Relaxed surfaces of Fe5Co6Ge (Immm)

Miller indices refer to the conventional cell with roughly a = 4.0 Å, b = 5.7 Å, c = 12.1 Å. A slab's termination, or an adsorbate's site, needn't be the most stable one. Unless it was free, the lattice is the bulk crystal's, which may come from another functional.

A (001) slab (12 Co, 10 Fe and 2 Ge atoms, net moment 50.4 μB), relaxed in r2SCAN with the first 8 atoms held:
24
Lattice="4.0278 0 0 0 5.6887 0 0 0 24.2101" pbc="T T F"
Ge 2.014 0 11.096
Co 0 1.446 11.096
Fe 2.014 2.844 11.096
Co 0 4.242 11.096
Fe 0 0 13.116
Co 2.014 1.436 13.132
Fe 0 2.844 13.114
Co 2.014 4.252 13.132
Fe 2.014 0 7.078
Fe 2.014 2.844 7.088
Co 0 1.42 7.165
Co 0 4.269 7.165
Fe 0 0 9.069
Co 2.014 1.437 9.07
Fe 0 2.844 9.064
Co 2.014 4.252 9.07
Fe 2.014 0 15.147
Co 0 1.41 15.097
Fe 2.014 2.844 15.114
Co 0 4.279 15.097
Co 2.014 1.424 17.044
Co 2.014 4.265 17.044
Fe 0 0 17.103
Ge 0 2.844 17.256

A (123) slab (36 Co, 30 Fe and 6 Ge atoms, net moment 150.4 μB), relaxed in r2SCAN:
72
Lattice="6.9769 0 0 -0.0061 9.8618 0 0 0 24.2455" pbc="T T F"
Ge 5.809 8.232 6.975
Fe 3.482 0.017 7.119
Fe 1.174 1.671 7.102
Fe 5.805 3.292 7.113
Fe 3.469 4.919 7.104
Fe 1.18 6.575 7.117
Co 5.865 0.838 7.187
Co 3.47 2.482 7.196
Co 1.152 4.118 7.195
Co 5.788 5.747 7.186
Co 3.472 7.379 7.185
Co 1.178 9.073 7.182
Fe 0.011 0 9.104
Co 2.308 0.82 9.116
Ge 4.664 1.64 9.123
Co 0.027 2.478 9.122
Fe 2.319 3.298 9.102
Co 4.661 4.13 9.103
Fe 6.972 4.942 9.088
Co 2.307 5.773 9.092
Fe 4.65 6.584 9.103
Co 0.004 7.399 9.138
Fe 2.322 8.227 9.082
Co 4.649 9.026 9.138
Fe 3.496 0.001 11.117
Co 5.837 0.821 11.148
Fe 1.166 1.652 11.117
Co 3.482 2.456 11.138
Fe 5.821 3.301 11.118
Co 1.137 4.112 11.126
Ge 3.488 4.941 11.116
Co 5.841 5.765 11.129
Fe 1.16 6.583 11.111
Co 3.495 7.418 11.108
Fe 5.82 8.222 11.115
Co 1.158 9.057 11.107
Fe 0.007 0.002 13.127
Co 2.345 0.846 13.108
Fe 4.662 1.651 13.129
Co 6.968 2.482 13.098
Fe 2.332 3.301 13.129
Co 4.663 4.108 13.138
Fe 0.001 4.942 13.131
Co 2.326 5.746 13.138
Fe 4.661 6.581 13.134
Co 6.957 7.399 13.117
Ge 2.334 8.223 13.129
Co 4.684 9.052 13.12
Fe 3.509 0.005 15.144
Co 5.801 0.824 15.123
Ge 1.164 1.662 15.123
Co 3.519 2.482 15.129
Fe 5.816 3.302 15.142
Co 1.173 4.138 15.107
Co 5.817 5.765 15.108
Fe 1.171 6.58 15.143
Co 1.16 9.034 15.142
Fe 3.5 4.937 15.164
Co 3.515 7.391 15.154
Fe 5.827 8.222 15.157
Co 2.358 0.82 17.05
Fe 0.022 0.01 17.133
Fe 4.654 1.632 17.144
Co 6.94 2.464 17.059
Fe 2.345 3.286 17.126
Co 4.644 4.091 17.063
Co 2.349 5.785 17.06
Fe 4.642 6.59 17.128
Co 0.033 7.417 17.059
Fe 2.353 8.245 17.141
Co 4.669 9.046 17.05
Ge 0.012 4.932 17.27

A (100) slab (36 Co, 30 Fe and 6 Ge atoms, net moment 150.7 μB), relaxed in r2SCAN:
72
Lattice="5.6887 0 0 0 12.0881 0 0 0 24.2095" pbc="T T F"
Ge 0 6.044 6.933
Fe 0 1.985 7.086
Fe 2.844 2.013 7.087
Fe 2.844 6.044 7.114
Fe 0 10.103 7.086
Fe 2.844 10.075 7.087
Co 1.401 0 7.184
Co 4.288 0 7.184
Co 1.421 3.999 7.164
Co 4.268 3.999 7.164
Co 1.421 8.089 7.164
Co 4.268 8.089 7.164
Fe 0 0 9.099
Ge 2.844 0 9.122
Co 1.407 2.037 9.104
Co 4.282 2.037 9.104
Fe 0 4.03 9.078
Fe 2.844 4.02 9.063
Co 1.444 6.044 9.089
Co 4.245 6.044 9.089
Fe 0 8.058 9.078
Fe 2.844 8.069 9.063
Co 1.407 10.051 9.104
Co 4.282 10.051 9.104
Co 1.398 0 11.117
Co 4.29 0 11.117
Fe 0 2.019 11.101
Fe 2.844 2.025 11.102
Co 1.441 4.008 11.105
Co 4.248 4.008 11.105
Ge 0 6.044 11.089
Fe 2.844 6.044 11.084
Co 1.441 8.08 11.105
Co 4.248 8.08 11.105
Fe 0 10.069 11.101
Fe 2.844 10.063 11.102
Fe 0 0 13.126
Ge 2.844 0 13.12
Co 1.404 2.036 13.104
Co 4.285 2.036 13.104
Fe 0 4.019 13.107
Fe 2.844 4.025 13.108
Co 1.446 6.044 13.093
Co 4.243 6.044 13.093
Fe 0 8.069 13.107
Fe 2.844 8.063 13.108
Co 1.404 10.052 13.104
Co 4.285 10.052 13.104
Co 1.4 0 15.121
Co 4.288 0 15.121
Fe 0 2.025 15.146
Fe 2.844 2.014 15.132
Co 1.438 4.007 15.106
Co 4.251 4.007 15.106
Ge 0 6.044 15.088
Fe 2.844 6.044 15.111
Co 1.438 8.081 15.106
Co 4.251 8.081 15.106
Fe 0 10.064 15.146
Fe 2.844 10.074 15.132
Co 1.424 2.045 17.045
Co 4.265 2.045 17.045
Co 1.443 6.044 17.026
Co 4.245 6.044 17.026
Co 1.424 10.043 17.045
Co 4.265 10.043 17.045
Fe 0 0 17.095
Fe 0 4.031 17.123
Fe 2.844 4.059 17.123
Fe 2.844 8.029 17.123
Fe 0 8.057 17.123
Ge 2.844 0 17.276

A (011) slab (24 Co, 20 Fe and 4 Ge atoms, net moment 102.8 μB), relaxed in r2SCAN:
48
Lattice="6.9769 0 0 -2.3253 7.7127 0 0 0 24.4345" pbc="T T F"
Ge 1.13 0.349 7.165
Co 2.172 4.868 7.637
Co 3.468 1.033 7.66
Fe 5.807 1.701 7.972
Fe 4.614 5.643 7.986
Co 1.201 2.455 8.417
Co 0.001 6.323 8.418
Fe 3.514 3.161 8.739
Fe 2.314 7.007 8.768
Co 5.808 3.856 9.186
Co 4.604 7.697 9.275
Fe 2.324 0.704 9.662
Fe 1.144 4.549 9.654
Co 4.674 1.41 10.054
Co 3.506 5.262 10.053
Fe 0.008 2.118 10.489
Fe -1.157 5.95 10.494
Co 2.318 2.802 10.925
Co 1.154 6.659 10.921
Fe 4.656 3.508 11.338
Fe 3.477 7.358 11.372
Co 1.122 0.339 11.795
Co -0.037 4.195 11.797
Ge 3.476 1.052 12.213
Ge 2.319 4.902 12.222
Co 5.832 1.759 12.637
Co 4.673 5.615 12.64
Fe 1.139 2.446 13.097
Fe -0.008 6.309 13.062
Co 3.477 3.152 13.51
Co 2.315 7.008 13.513
Fe 6.952 0.004 13.941
Fe 5.787 3.836 13.945
Co 2.289 0.692 14.382
Co 1.121 4.544 14.381
Fe 4.651 1.405 14.781
Fe 3.471 5.25 14.772
Co -0.013 2.098 15.249
Co -1.134 5.97 15.159
Fe 2.281 2.793 15.695
Fe 1.156 6.66 15.667
Co 4.594 3.499 16.018
Co 3.468 7.344 16.016
Fe 1.181 0.311 16.448
Fe -0.012 4.253 16.462
Co 3.623 1.086 16.798
Co 2.327 4.921 16.774
Ge 4.665 5.605 17.269
